Computed properties of CsPbO6I (P312)

This crystal was derived from CsGeO6I (P312; itself a constructed crystal) by replacing Ge by Pb.

Method
Our DFT code relaxed the cell in HSE06, with our DFT code's soft PAW datasets, plane waves to 420 eV, Gaussian smearing of 0.02 eV. A copy was also relaxed with r2SCAN (our DFT code) and the hybrid PBE0+SOC (our DFT code).

Computing times, on virtual CPUs of a shared AMD EPYC server
Method | k-points | One run
HSE06 (our DFT code) | 6×6×4 | 94 s on 2 CPUs
r2SCAN (our DFT code) | 6×6×4 | 42 s on 1 CPU
mBEEF (VASP) | 6×6×4 | not given
LAK (VASP) | 6×6×4 | not given
PBE0+SOC (our DFT code) | 4×4×3 | 3.2 min on 4 CPUs
One run is the wall time to compute the 9-atom cell from scratch, at fixed geometry with those k-points, plus any analysis of its bands, orbitals and charges, which differs between methods. Semilocal runs correct the energies, forces and stresses of PBE0+SOC (our DFT code) for a coarse k-mesh, and a single run's time leaves them out.

The formation energy's elemental references include the I2 molecule. PBE0 is a global hybrid on PBE. PBE0 typically makes a semiconductor's gap 0.5 eV too wide.

Structure
The crystal is trigonal (P312). Its primitive cell in JSON:
{"lattice_angstrom": [[5.4544, 0.0, 0.0], [-2.7272, 4.7236, 0.0], [0.0, 0.0, 6.7674]], "species": ["O", "O", "O", "O", "O", "O", "Pb", "I", "Cs"], "fractional": [[0.4017, 0.0384, 0.6624], [0.9616, 0.3633, 0.6624], [0.6367, 0.5983, 0.6624], [0.9616, 0.5983, 0.3376], [0.6367, 0.0384, 0.3376], [0.4017, 0.3633, 0.3376], [0.3333, 0.6667, 0.5], [0.6667, 0.3333, 0.5], [0.0, 0.0, 0.0]]}

Properties
Property | Method and value
Band gap (eV) | HSE06 gives 3.16, r2SCAN gives 2.09, PBE0+SOC gives 3.93
Formation energy (eV/atom) | HSE06 gives −0.716, r2SCAN gives −0.882
Volume per atom (Å³) | HSE06 gives 19.37, r2SCAN gives 19.42, PBE0+SOC gives 19.34
Bulk modulus (GPa) | PBE0+SOC gives 46
Harmonic-mean electron mass (m_e) | r2SCAN gives 0.543
Shear modulus (GPa) | PBE0+SOC gives 19

In HSE06 the gap is indirect.

Stability
At 0 K, HSE06 finds no imaginary vibration at the zone centre.